Relaxed structures from a DFT study of the bcc Mo(110) / 12.5 C atoms per nm² / bcc Mo(110) junction

They can include metastable forms and reference structures, such as a clean host or a free molecule. Learned potentials proposed many of the starting structures, and made any amorphous part.

The stack (C7Mo80), relaxed in r2SCAN under constraints:
87
Lattice="7.7178 0 0 2.5726 7.2764 0 0 0 34" pbc="T T F"
Mo 3.859 0 6.5
Mo 1.286 0.91 6.5
Mo 6.431 1.819 6.5
Mo 3.859 2.729 6.5
Mo 1.286 3.638 6.5
Mo 6.431 4.548 6.5
Mo 3.859 5.457 6.5
Mo 9.004 6.367 6.5
Mo 0 0 8.728
Mo 5.145 0.91 8.728
Mo 2.573 1.819 8.728
Mo 7.718 2.729 8.728
Mo 5.145 3.638 8.728
Mo 2.573 4.548 8.728
Mo 7.718 5.457 8.728
Mo 5.145 6.367 8.728
Mo 6.422 1.804 10.937
Mo 1.308 3.644 10.941
Mo 6.411 4.587 10.918
Mo 3.856 0.001 10.968
Mo 1.289 0.91 10.966
Mo 3.859 2.725 10.963
Mo 3.864 5.46 10.971
Mo 9.014 6.367 10.967
Mo 7.597 2.9 13.007
Mo 5.163 0.892 13.194
Mo 5.106 3.616 13.198
Mo 2.575 4.536 13.206
Mo 7.739 5.497 13.218
Mo 5.168 6.332 13.227
Mo 2.556 1.764 13.262
Mo 2.625 7.266 13.262
C 0.727 1.742 14.378
Mo 6.554 1.702 15.429
Mo 1.385 3.488 15.44
Mo 3.999 2.655 15.469
Mo 6.509 4.457 15.524
Mo 3.877 5.352 15.487
Mo 6.453 7.264 15.505
Mo 9.025 6.254 15.551
Mo 1.434 0.736 15.902
C 5.519 0.3 16.847
C 5.674 2.957 16.825
C 3.033 3.836 16.839
C 8.167 4.742 16.841
C 5.541 5.827 16.835
C 2.949 6.57 16.954
Mo 7.342 3.263 18.123
Mo 4.715 4.267 18.15
Mo 2.209 2.364 18.151
Mo 2.084 5.119 18.205
Mo 7.202 6.106 18.16
Mo 7.173 0.596 18.256
Mo 4.684 1.57 18.267
Mo 4.597 6.956 18.386
Mo 8.519 4.238 20.45
Mo 3.382 0.609 20.485
Mo 0.802 1.531 20.471
Mo 5.949 2.446 20.461
Mo 3.366 3.345 20.459
Mo 5.97 5.132 20.459
Mo 3.365 6.058 20.495
Mo 8.518 6.972 20.472
Mo 7.222 0.622 22.697
Mo 4.653 1.529 22.697
Mo 2.078 2.438 22.698
Mo 7.231 3.344 22.705
Mo 4.655 4.253 22.694
Mo 2.077 5.163 22.709
Mo 7.224 6.072 22.703
Mo 4.656 6.983 22.703
Mo 3.366 0.619 24.928
Mo 0.793 1.528 24.928
Mo 5.939 2.438 24.928
Mo 3.366 3.348 24.928
Mo 8.511 4.257 24.928
Mo 5.939 5.167 24.928
Mo 3.366 6.076 24.928
Mo 8.511 6.986 24.928
Mo 7.225 0.619 27.156
Mo 4.652 1.528 27.156
Mo 2.08 2.438 27.156
Mo 7.225 3.348 27.156
Mo 4.652 4.257 27.156
Mo 2.08 5.167 27.156
Mo 7.225 6.076 27.156
Mo 4.652 6.986 27.156

The stack (C7Mo78), relaxed in r2SCAN under constraints:
85
Lattice="7.7178 0 0 2.5726 7.2764 0 0 0 34" pbc="T T F"
Mo 3.859 0 6.5
Mo 1.286 0.91 6.5
Mo 6.431 1.819 6.5
Mo 3.859 2.729 6.5
Mo 1.286 3.638 6.5
Mo 6.431 4.548 6.5
Mo 3.859 5.457 6.5
Mo 9.004 6.367 6.5
Mo 0 0 8.728
Mo 5.145 0.91 8.728
Mo 2.573 1.819 8.728
Mo 7.718 2.729 8.728
Mo 5.145 3.638 8.728
Mo 2.573 4.548 8.728
Mo 7.718 5.457 8.728
Mo 5.145 6.367 8.728
Mo 6.431 1.81 10.943
Mo 6.432 4.546 10.938
Mo 6.431 7.274 10.92
Mo 1.285 0.908 10.966
Mo 3.856 2.73 10.97
Mo 1.291 3.639 10.951
Mo 3.843 5.456 10.973
Mo 9.019 6.366 10.968
Mo 7.708 2.758 13.135
Mo 7.71 5.537 13.139
Mo 5.202 6.352 13.116
Mo 5.162 0.925 13.174
Mo 2.621 1.762 13.155
Mo 5.149 3.636 13.183
Mo 0.022 0.028 13.345
Mo 2.534 4.488 13.272
C 8.52 4.102 14.552
Mo 3.902 2.873 15.429
Mo 4.081 5.862 15.364
C 0.233 0.203 15.455
Mo 6.348 1.499 15.486
Mo 1.305 2.248 15.512
Mo 6.563 4.267 15.533
Mo 6.475 7.218 15.469
Mo 9.038 5.742 15.695
C 4.655 1.435 16.733
C 4.65 4.355 16.678
C 7.314 5.71 16.832
Mo 0.366 0.237 17.555
Mo 2.838 4.465 17.743
Mo 8.072 3.466 17.787
Mo 2.87 1.534 17.915
Mo 5.469 5.872 17.897
Mo 5.425 2.932 17.956
Mo 7.994 7.26 17.974
C 0.909 1.738 18.866
C 3.485 6.04 18.898
Mo 6.877 1.39 20.119
Mo 9.46 5.875 20.132
Mo 1.707 0.272 20.182
Mo 4.242 2.132 20.21
Mo 1.739 3.141 20.215
Mo 6.85 4.062 20.207
Mo 4.351 4.77 20.302
Mo 6.854 6.728 20.253
Mo 5.588 0.365 22.423
Mo 3.002 1.272 22.449
Mo 8.156 2.173 22.427
Mo 5.61 3.077 22.446
Mo 8.163 4.916 22.437
Mo 2.996 6.727 22.419
Mo 3.007 3.996 22.464
Mo 5.583 5.823 22.466
Mo 1.727 0.359 24.666
Mo 6.872 1.268 24.666
Mo 4.3 2.178 24.666
Mo 1.727 3.087 24.666
Mo 6.872 3.997 24.666
Mo 4.3 4.906 24.666
Mo 9.445 5.816 24.666
Mo 6.872 6.726 24.666
Mo 5.586 0.359 26.894
Mo 3.014 1.268 26.894
Mo 8.159 2.178 26.894
Mo 5.586 3.087 26.894
Mo 3.014 3.997 26.894
Mo 8.159 4.906 26.894
Mo 5.586 5.816 26.894
Mo 3.014 6.726 26.894

One of the parted halves (C4Mo40), relaxed in r2SCAN with the first 16 atoms held:
44
Lattice="7.7178 0 0 2.5726 7.2764 0 0 0 34" pbc="T T F"
Mo 3.859 0 6.5
Mo 1.286 0.91 6.5
Mo 6.431 1.819 6.5
Mo 3.859 2.729 6.5
Mo 1.286 3.638 6.5
Mo 6.431 4.548 6.5
Mo 3.859 5.457 6.5
Mo 9.004 6.367 6.5
Mo 0 0 8.728
Mo 5.145 0.91 8.728
Mo 2.573 1.819 8.728
Mo 7.718 2.729 8.728
Mo 5.145 3.638 8.728
Mo 2.573 4.548 8.728
Mo 7.718 5.457 8.728
Mo 5.145 6.367 8.728
Mo 1.282 0.898 10.945
Mo 6.423 1.809 10.947
Mo 3.867 2.739 10.946
Mo 9.007 3.65 10.947
Mo 6.424 4.552 10.941
Mo 6.438 7.271 10.942
Mo 3.857 5.455 10.975
Mo 9.003 6.369 10.974
Mo 2.61 1.839 13.11
Mo 7.681 2.71 13.113
Mo 5.154 0.902 13.219
Mo 5.134 3.65 13.223
Mo 2.541 4.56 13.216
Mo 7.686 5.449 13.196
Mo 5.179 6.378 13.193
Mo 2.603 7.263 13.217
Mo 1.66 1.128 15.339
Mo 6.528 1.577 15.399
Mo 3.742 2.975 15.417
Mo 8.623 3.43 15.353
Mo 4.02 5.775 15.408
Mo 8.835 6.044 15.414
Mo 4.025 0.096 15.58
Mo 6.253 4.448 15.58
C 0.064 0.022 15.764
C 2.501 4.529 15.815
C 4.83 1.653 16.704
C 5.455 2.89 16.707

One of the parted halves (C3Mo40), relaxed in r2SCAN with the first 16 atoms held:
43
Lattice="7.7178 0 0 2.5726 7.2764 0 0 0 34" pbc="T T F"
Mo 1.914 0.026 24.913
Mo 7.06 0.935 24.913
Mo 4.487 1.845 24.913
Mo 1.914 2.754 24.913
Mo 7.06 3.664 24.913
Mo 4.487 4.574 24.913
Mo 9.632 5.483 24.913
Mo 7.06 6.393 24.913
Mo 5.773 0.026 27.141
Mo 3.201 0.935 27.141
Mo 8.346 1.845 27.141
Mo 5.773 2.754 27.141
Mo 3.201 3.664 27.141
Mo 8.346 4.574 27.141
Mo 5.773 5.483 27.141
Mo 3.201 6.393 27.141
C 2.242 2.259 17.121
C 7.076 6.455 17.288
Mo 3.294 0.727 17.965
C 7.05 3.601 18.049
Mo 8.475 4.949 18.073
Mo 8.358 1.964 18.217
Mo 3.122 3.653 18.243
Mo 5.99 0.155 18.302
Mo 5.421 2.536 18.332
Mo 5.715 5.287 18.276
Mo 3.334 6.444 18.306
Mo 1.917 0.009 20.393
Mo 1.915 2.756 20.433
Mo 7.06 3.664 20.386
Mo 9.643 5.496 20.431
Mo 7.076 6.394 20.433
Mo 7.091 0.97 20.535
Mo 4.429 1.809 20.497
Mo 4.465 4.555 20.514
Mo 5.78 0.023 22.684
Mo 3.188 0.924 22.692
Mo 8.343 1.848 22.683
Mo 5.771 2.755 22.713
Mo 3.201 3.674 22.695
Mo 8.349 4.571 22.666
Mo 5.783 5.475 22.66
Mo 3.202 6.393 22.709

One of the parted halves (C2Mo40), relaxed in r2SCAN with the first 16 atoms held:
42
Lattice="7.7178 0 0 2.5726 7.2764 0 0 0 34" pbc="T T F"
Mo 3.859 0 6.5
Mo 1.286 0.91 6.5
Mo 6.431 1.819 6.5
Mo 3.859 2.729 6.5
Mo 1.286 3.638 6.5
Mo 6.431 4.548 6.5
Mo 3.859 5.457 6.5
Mo 9.004 6.367 6.5
Mo 0 0 8.728
Mo 5.145 0.91 8.728
Mo 2.573 1.819 8.728
Mo 7.718 2.729 8.728
Mo 5.145 3.638 8.728
Mo 2.573 4.548 8.728
Mo 7.718 5.457 8.728
Mo 5.145 6.367 8.728
Mo 1.284 0.911 10.938
Mo 6.428 4.551 10.94
Mo 3.856 5.458 10.95
Mo 3.864 0.003 10.964
Mo 6.428 1.817 10.963
Mo 3.858 2.73 10.966
Mo 1.289 3.639 10.95
Mo 9.007 6.362 10.96
Mo 7.75 2.759 13.108
Mo 5.109 6.348 13.112
Mo 7.714 0.011 13.215
Mo 5.146 0.91 13.169
Mo 2.579 1.806 13.24
Mo 5.153 3.627 13.239
Mo 2.572 4.551 13.203
Mo 7.708 5.464 13.215
Mo 1.327 0.926 15.319
Mo 6.402 4.514 15.319
Mo 6.682 1.956 15.357
Mo 1.377 3.682 15.411
Mo 3.791 5.385 15.409
Mo 8.906 6.498 15.363
Mo 6.217 7.086 15.36
Mo 4.029 2.491 15.533
C 5.198 0.836 16.168
C 3.001 3.944 16.503

One of the parted halves (C5Mo40), relaxed in r2SCAN with the first 16 atoms held:
45
Lattice="7.7178 0 0 2.5726 7.2764 0 0 0 34" pbc="T T F"
Mo 1.914 0.026 24.913
Mo 7.06 0.935 24.913
Mo 4.487 1.845 24.913
Mo 1.914 2.754 24.913
Mo 7.06 3.664 24.913
Mo 4.487 4.574 24.913
Mo 9.632 5.483 24.913
Mo 7.06 6.393 24.913
Mo 5.773 0.026 27.141
Mo 3.201 0.935 27.141
Mo 8.346 1.845 27.141
Mo 5.773 2.754 27.141
Mo 3.201 3.664 27.141
Mo 8.346 4.574 27.141
Mo 5.773 5.483 27.141
Mo 3.201 6.393 27.141
C 8.567 5.808 16.57
C 7.26 5.686 16.865
C 4.693 1.87 17.149
Mo 2.791 5.979 17.185
C 4.315 7.055 17.994
Mo 5.695 0.058 18.103
Mo 3.238 1.166 18.245
C 1.849 2.686 18.162
Mo 3.487 3.901 18.187
Mo 8.396 4.327 18.204
Mo 5.751 5.6 18.165
Mo 8.111 1.295 18.333
Mo 5.882 2.784 18.364
Mo 9.638 5.527 20.294
Mo 1.908 2.744 20.409
Mo 7.061 6.404 20.404
Mo 4.466 7.238 20.444
Mo 4.498 1.841 20.488
Mo 7.08 3.705 20.508
Mo 4.482 4.563 20.52
Mo 7.036 0.943 20.552
Mo 8.354 4.574 22.648
Mo 5.759 0.012 22.695
Mo 3.182 0.922 22.673
Mo 8.358 1.846 22.711
Mo 5.782 2.765 22.721
Mo 3.191 3.669 22.673
Mo 5.777 5.491 22.709
Mo 3.194 6.391 22.672

One of the parted halves (C5Mo40), relaxed in r2SCAN with the first 16 atoms held:
45
Lattice="7.7178 0 0 2.5726 7.2764 0 0 0 34" pbc="T T F"
Mo 3.859 0 6.5
Mo 1.286 0.91 6.5
Mo 6.431 1.819 6.5
Mo 3.859 2.729 6.5
Mo 1.286 3.638 6.5
Mo 6.431 4.548 6.5
Mo 3.859 5.457 6.5
Mo 9.004 6.367 6.5
Mo 0 0 8.728
Mo 5.145 0.91 8.728
Mo 2.573 1.819 8.728
Mo 7.718 2.729 8.728
Mo 5.145 3.638 8.728
Mo 2.573 4.548 8.728
Mo 7.718 5.457 8.728
Mo 5.145 6.367 8.728
Mo 1.29 0.901 10.95
Mo 6.422 1.803 10.941
Mo 9.006 3.655 10.942
Mo 6.428 4.555 10.938
Mo 6.445 7.273 10.944
Mo 3.867 2.745 10.958
Mo 3.864 5.457 10.971
Mo 9.012 6.37 10.983
Mo 2.598 1.822 13.116
Mo 7.672 2.713 13.089
Mo 5.159 0.898 13.236
Mo 5.129 3.622 13.19
Mo 2.545 4.567 13.231
Mo 7.694 5.463 13.216
Mo 5.176 6.357 13.211
Mo 2.607 7.264 13.214
Mo 8.66 3.387 15.271
Mo 1.638 1.099 15.367
Mo 6.561 1.583 15.417
Mo 3.812 2.952 15.366
Mo 4.012 5.806 15.411
Mo 8.862 6.013 15.535
C 2.546 4.502 15.644
Mo 4.044 0.176 15.683
Mo 6.293 4.466 15.728
C 0.054 0.025 15.893
C 7.203 5.819 16.719
C 4.841 1.688 16.765
C 5.464 2.894 16.752

One of the parted halves (C2Mo40), relaxed in r2SCAN with the first 16 atoms held:
42
Lattice="7.7178 0 0 2.5726 7.2764 0 0 0 34" pbc="T T F"
Mo 1.914 0.026 24.913
Mo 7.06 0.935 24.913
Mo 4.487 1.845 24.913
Mo 1.914 2.754 24.913
Mo 7.06 3.664 24.913
Mo 4.487 4.574 24.913
Mo 9.632 5.483 24.913
Mo 7.06 6.393 24.913
Mo 5.773 0.026 27.141
Mo 3.201 0.935 27.141
Mo 8.346 1.845 27.141
Mo 5.773 2.754 27.141
Mo 3.201 3.664 27.141
Mo 8.346 4.574 27.141
Mo 5.773 5.483 27.141
Mo 3.201 6.393 27.141
C 2.343 2.15 17.141
C 7.114 6.316 17.474
Mo 3.371 0.695 18.106
Mo 0.72 1.887 18.232
Mo 3.135 3.591 18.233
Mo 6.026 0.161 18.285
Mo 5.744 2.719 18.322
Mo 8.25 4.702 18.278
Mo 5.561 5.29 18.282
Mo 3.243 6.408 18.322
Mo 1.922 0.011 20.401
Mo 4.495 1.831 20.402
Mo 1.916 2.755 20.438
Mo 7.051 3.669 20.426
Mo 9.63 5.492 20.426
Mo 7.093 0.964 20.533
Mo 4.451 4.554 20.53
Mo 7.062 6.391 20.472
Mo 5.771 0.023 22.677
Mo 3.2 0.935 22.675
Mo 8.349 1.845 22.691
Mo 5.771 2.757 22.701
Mo 3.199 3.663 22.692
Mo 8.349 4.568 22.68
Mo 5.779 5.485 22.677
Mo 3.199 6.393 22.703

One of the parted halves (C4Mo41), relaxed in r2SCAN with the first 16 atoms held:
45
Lattice="7.7178 0 0 2.5726 7.2764 0 0 0 34" pbc="T T F"
Mo 3.859 0 6.5
Mo 1.286 0.91 6.5
Mo 6.431 1.819 6.5
Mo 3.859 2.729 6.5
Mo 1.286 3.638 6.5
Mo 6.431 4.548 6.5
Mo 3.859 5.457 6.5
Mo 9.004 6.367 6.5
Mo 0 0 8.728
Mo 5.145 0.91 8.728
Mo 2.573 1.819 8.728
Mo 7.718 2.729 8.728
Mo 5.145 3.638 8.728
Mo 2.573 4.548 8.728
Mo 7.718 5.457 8.728
Mo 5.145 6.367 8.728
Mo 1.285 0.903 10.941
Mo 1.295 3.638 10.945
Mo 6.436 4.546 10.942
Mo 3.856 5.451 10.945
Mo 3.862 0.005 10.959
Mo 6.426 1.819 10.959
Mo 3.86 2.725 10.959
Mo 9.006 6.362 10.993
Mo 7.763 2.742 13.137
Mo 5.117 6.328 13.139
Mo 5.141 0.915 13.196
Mo 2.572 1.807 13.2
Mo 5.155 3.634 13.199
Mo 2.588 4.525 13.245
Mo 7.726 5.46 13.196
Mo 10.284 7.266 13.197
Mo 6.734 1.987 15.313
Mo 6.172 7.047 15.317
Mo 1.353 0.98 15.438
Mo 6.342 4.508 15.439
Mo 8.898 6.509 15.417
Mo 3.989 2.546 15.459
Mo 8.993 3.753 15.471
Mo 3.754 5.505 15.474
C 5.15 0.903 15.867
C 2.243 2.308 16.744
C 4.793 4.114 16.747
C 2.062 5.269 16.766
Mo 3.056 3.861 17.623

One of the parted halves (C3Mo39), relaxed in r2SCAN with the first 16 atoms held:
42
Lattice="7.7178 0 0 2.5726 7.2764 0 0 0 34" pbc="T T F"
Mo 1.914 0.026 24.913
Mo 7.06 0.935 24.913
Mo 4.487 1.845 24.913
Mo 1.914 2.754 24.913
Mo 7.06 3.664 24.913
Mo 4.487 4.574 24.913
Mo 9.632 5.483 24.913
Mo 7.06 6.393 24.913
Mo 5.773 0.026 27.141
Mo 3.201 0.935 27.141
Mo 8.346 1.845 27.141
Mo 5.773 2.754 27.141
Mo 3.201 3.664 27.141
Mo 8.346 4.574 27.141
Mo 5.773 5.483 27.141
Mo 3.201 6.393 27.141
C 3.622 0.474 17.716
C 2.223 0.4 17.869
C 4.34 4.34 18.082
Mo 3.297 2.5 18.211
Mo 5.597 0.266 18.277
Mo 5.937 2.921 18.318
Mo 5.938 5.721 18.267
Mo 3.175 6.076 18.293
Mo 0.647 1.805 18.374
Mo 8.414 4.61 18.352
Mo 7.064 0.946 20.431
Mo 4.463 4.528 20.385
Mo 9.614 5.499 20.436
Mo 4.51 7.264 20.402
Mo 4.504 1.823 20.519
Mo 1.899 2.759 20.497
Mo 7.077 3.695 20.454
Mo 7.054 6.393 20.505
Mo 5.803 0.028 22.712
Mo 3.193 0.936 22.689
Mo 8.351 1.853 22.683
Mo 5.772 2.755 22.682
Mo 3.2 3.675 22.683
Mo 8.345 4.587 22.711
Mo 5.768 5.474 22.687
Mo 3.226 6.401 22.653

One of the parted halves (C4Mo31), relaxed in r2SCAN with the first 16 atoms held:
35
Lattice="7.7178 0 0 2.5726 7.2764 0 0 0 34" pbc="T T F"
Mo 3.859 0 6.5
Mo 1.286 0.91 6.5
Mo 6.431 1.819 6.5
Mo 3.859 2.729 6.5
Mo 1.286 3.638 6.5
Mo 6.431 4.548 6.5
Mo 3.859 5.457 6.5
Mo 9.004 6.367 6.5
Mo 0 0 8.728
Mo 5.145 0.91 8.728
Mo 2.573 1.819 8.728
Mo 7.718 2.729 8.728
Mo 5.145 3.638 8.728
Mo 2.573 4.548 8.728
Mo 7.718 5.457 8.728
Mo 5.145 6.367 8.728
Mo 6.44 1.837 10.865
Mo 3.8 2.743 10.855
Mo 3.917 5.438 10.857
Mo 8.995 6.347 10.865
Mo 3.911 0.049 11.115
Mo 1.232 0.857 11.116
Mo 1.307 3.658 11.059
Mo 6.411 4.525 11.057
Mo 4.951 2.626 13.117
Mo 2.763 5.554 13.117
Mo 6.432 0.454 13.198
Mo 2.512 1.911 13.201
Mo 7.61 2.701 13.179
Mo 7.821 5.484 13.179
Mo 5.205 6.272 13.198
C 4.249 0.413 13.417
C 0.897 0.492 13.416
C 1.57 3.88 13.402
C 6.145 4.301 13.402

One of the parted halves (C3Mo49), relaxed in r2SCAN with the first 16 atoms held:
52
Lattice="7.7178 0 0 2.5726 7.2764 0 0 0 34" pbc="T T F"
Mo 1.914 0.026 24.913
Mo 7.06 0.935 24.913
Mo 4.487 1.845 24.913
Mo 1.914 2.754 24.913
Mo 7.06 3.664 24.913
Mo 4.487 4.574 24.913
Mo 9.632 5.483 24.913
Mo 7.06 6.393 24.913
Mo 5.773 0.026 27.141
Mo 3.201 0.935 27.141
Mo 8.346 1.845 27.141
Mo 5.773 2.754 27.141
Mo 3.201 3.664 27.141
Mo 8.346 4.574 27.141
Mo 5.773 5.483 27.141
Mo 3.201 6.393 27.141
Mo 5.221 3.532 13.818
C 6.225 2.114 14.642
C 3.482 3.273 14.704
C 6.049 5.081 14.703
Mo 7.09 3.611 15.947
Mo 7.114 0.86 16.018
Mo 4.532 1.808 15.95
Mo 1.955 2.779 16.01
Mo 7.019 6.36 16.003
Mo 1.924 0.067 16.073
Mo 4.408 4.68 16.102
Mo 9.595 5.491 16.072
Mo 5.771 0.044 18.222
Mo 3.182 0.933 18.212
Mo 8.327 1.853 18.223
Mo 5.766 2.768 18.179
Mo 3.189 3.644 18.241
Mo 8.356 4.594 18.211
Mo 5.796 5.487 18.238
Mo 3.197 6.4 18.232
Mo 7.055 0.942 20.428
Mo 1.918 0.026 20.457
Mo 4.485 1.843 20.463
Mo 1.911 2.755 20.455
Mo 7.061 3.666 20.463
Mo 4.488 4.574 20.461
Mo 9.63 5.48 20.457
Mo 7.063 6.397 20.454
Mo 5.775 0.024 22.687
Mo 3.202 0.937 22.683
Mo 8.348 1.844 22.688
Mo 5.775 2.751 22.68
Mo 3.202 3.665 22.688
Mo 8.343 4.572 22.685
Mo 5.772 5.482 22.687
Mo 3.197 6.397 22.684

One of the parted halves (C3Mo41), relaxed in r2SCAN with the first 16 atoms held:
44
Lattice="7.7178 0 0 2.5726 7.2764 0 0 0 34" pbc="T T F"
Mo 3.859 0 6.5
Mo 1.286 0.91 6.5
Mo 6.431 1.819 6.5
Mo 3.859 2.729 6.5
Mo 1.286 3.638 6.5
Mo 6.431 4.548 6.5
Mo 3.859 5.457 6.5
Mo 9.004 6.367 6.5
Mo 0 0 8.728
Mo 5.145 0.91 8.728
Mo 2.573 1.819 8.728
Mo 7.718 2.729 8.728
Mo 5.145 3.638 8.728
Mo 2.573 4.548 8.728
Mo 7.718 5.457 8.728
Mo 5.145 6.367 8.728
Mo 3.857 2.731 10.95
Mo 1.285 3.635 10.948
Mo 3.861 5.459 10.949
Mo 3.855 0.001 10.954
Mo 1.283 0.906 10.954
Mo 6.431 1.822 10.955
Mo 6.436 4.549 10.954
Mo 9.008 6.361 10.983
Mo 5.145 0.904 13.177
Mo 2.549 1.814 13.174
Mo 7.705 2.707 13.199
Mo 5.157 3.66 13.172
Mo 2.579 4.534 13.23
Mo 7.737 5.452 13.188
Mo 5.164 6.371 13.199
Mo 2.573 7.258 13.19
Mo 6.472 1.816 15.333
Mo 3.935 2.627 15.315
Mo 6.417 7.232 15.332
Mo 1.33 0.947 15.404
Mo 6.386 4.522 15.399
Mo 8.949 6.445 15.387
Mo 8.97 3.698 15.465
Mo 3.81 5.498 15.464
C 2.289 2.229 16.71
C 4.859 4.038 16.709
C 2.116 5.193 16.77
Mo 3.119 3.776 17.595

One of the parted halves (C4Mo39), relaxed in r2SCAN with the first 16 atoms held:
43
Lattice="7.7178 0 0 2.5726 7.2764 0 0 0 34" pbc="T T F"
Mo 1.914 0.026 24.913
Mo 7.06 0.935 24.913
Mo 4.487 1.845 24.913
Mo 1.914 2.754 24.913
Mo 7.06 3.664 24.913
Mo 4.487 4.574 24.913
Mo 9.632 5.483 24.913
Mo 7.06 6.393 24.913
Mo 5.773 0.026 27.141
Mo 3.201 0.935 27.141
Mo 8.346 1.845 27.141
Mo 5.773 2.754 27.141
Mo 3.201 3.664 27.141
Mo 8.346 4.574 27.141
Mo 5.773 5.483 27.141
Mo 3.201 6.393 27.141
C 9.049 5.914 17.112
C 1.973 0.06 18.029
C 4.489 4.337 18.142
Mo 3.138 5.824 18.097
Mo 5.796 0.107 18.191
Mo 3.336 1.603 18.206
C 1.87 2.919 18.223
Mo 8.33 4.443 18.236
Mo 8.182 1.447 18.307
Mo 5.879 2.935 18.319
Mo 5.963 5.873 18.292
Mo 1.922 0.003 20.378
Mo 1.906 2.797 20.422
Mo 4.48 4.556 20.382
Mo 9.658 5.505 20.441
Mo 7.043 0.952 20.513
Mo 4.466 1.812 20.488
Mo 7.05 3.642 20.501
Mo 7.097 6.376 20.487
Mo 5.777 0.022 22.72
Mo 3.193 0.937 22.679
Mo 8.365 1.842 22.689
Mo 5.779 2.768 22.706
Mo 3.203 3.668 22.673
Mo 8.354 4.576 22.711
Mo 5.76 5.481 22.683
Mo 3.218 6.394 22.676
